Relaxed structures from a DFT study of these cases:
- an inhibitor layer of (dimethylamino)trimethylsilane (bound by SiMe3(NMe2) + H* → SiC3H9* + C2H7N) on Si0.5Ge0.5(100)-(2×1), with one H on each dimer atom
- a full inhibitor layer of (dimethylamino)trimethylsilane (bound by SiMe3(NMe2) + H* → SiC3H9* + C2H7N) on Si0.5Ge0.5(100)-(2×1), with one H on each dimer atom

They can include metastable forms and reference structures, such as a clean host or a free molecule. Learned potentials proposed many of the starting structures, and made any amorphous part.

A slab (C6Ge28H40Si30), relaxed in r2SCAN+rVV10 with the first 32 atoms held:
104
Lattice="11.0667 0 0 0 11.0667 0 0 0 27.5" pbc="T T F"
H 3.598 0.842 6.015
H 9.121 0.841 6.005
H 4.704 1.916 6.021
H 10.257 1.954 6.036
H 0.807 3.582 6.037
H 6.372 3.599 6.017
H 1.93 4.685 6.029
H 7.483 4.721 6.046
H 9.133 6.326 6.044
H 3.584 6.371 6
H 4.724 7.489 6.036
H 10.237 7.505 6.044
H 0.831 9.102 6.049
H 6.342 9.119 6.042
H 1.928 10.234 6.017
H 7.467 10.225 6.018
Ge 2.767 0 6.959
Ge 8.3 0 6.959
Si 0 2.767 6.959
Ge 5.533 2.767 6.959
Ge 2.767 5.533 6.959
Si 8.3 5.533 6.959
Si 0 8.3 6.959
Si 5.533 8.3 6.959
Si 1.383 1.383 8.343
Ge 6.917 1.383 8.343
Si 4.15 4.15 8.343
Ge 9.683 4.15 8.343
Si 1.383 6.917 8.343
Si 6.917 6.917 8.343
Ge 4.15 9.683 8.343
Ge 9.683 9.683 8.343
Si 2.724 2.806 9.676
Si 0.049 5.513 9.702
Ge 5.534 5.533 9.717
Ge 2.752 8.281 9.745
Si 8.258 8.303 9.689
Si 5.55 11.046 9.714
Ge 11.064 0.046 9.757
Ge 8.337 2.737 9.788
Ge 4.118 1.382 10.984
Ge 9.666 6.901 10.988
Si 1.363 4.127 11.134
Si 6.937 4.165 11.052
Si 1.391 9.708 11.058
Si 9.719 1.392 11.234
Ge 4.168 6.918 11.218
Ge 6.907 9.669 11.171
Ge 5.543 2.773 12.352
Si 8.278 5.545 12.354
Ge 11.047 8.331 12.366
Si 2.763 11.065 12.36
Si 0.038 2.759 12.585
Ge 2.733 5.489 12.605
Si 5.541 8.304 12.639
Ge 8.346 11.053 12.644
Si 1.468 1.299 13.842
Ge 9.626 4.234 13.844
Si 7.004 6.848 13.845
Si 4.078 9.772 13.826
Ge 6.831 1.44 13.928
Ge 4.215 4.053 13.928
Ge 1.294 6.987 13.913
Si 9.765 9.588 13.934
Si 4.971 0.475 15.07
Si 6.043 5.085 15.078
Si 10.513 6.067 15.09
Ge 2.264 8.877 15.119
Si 0.505 10.59 15.061
Ge 3.245 2.198 15.207
Ge 7.764 3.334 15.16
Ge 8.777 7.783 15.193
H 5.307 0.054 16.461
H 5.67 5.512 16.462
H 10.861 5.673 16.485
H 0.173 10.998 16.456
H 8.169 2.997 16.608
H 2.665 8.535 16.568
H 2.791 5.182 17.144
H 5.84 8.324 17.268
H 1.226 4.425 17.441
Si 3.034 2.731 17.532
Si 8.304 8.01 17.533
H 6.664 9.865 17.503
H 5.416 3.452 17.715
C 2.274 4.427 17.742
H 7.569 5.639 17.836
C 6.644 8.821 17.816
H 9.625 10.07 17.971
H 0.958 1.489 18.106
H 10.652 8.641 18.09
H 2.366 0.432 18.232
H 5.242 1.754 18.17
C 4.772 2.737 18.233
H 9.281 5.82 18.225
C 8.303 6.299 18.299
C 9.659 9.036 18.318
C 2.002 1.445 18.42
H 2.324 4.736 18.79
H 6.391 8.795 18.881
H 4.737 3.028 19.288
H 8.05 6.386 19.361
H 9.543 9.04 19.406
H 2.039 1.62 19.5
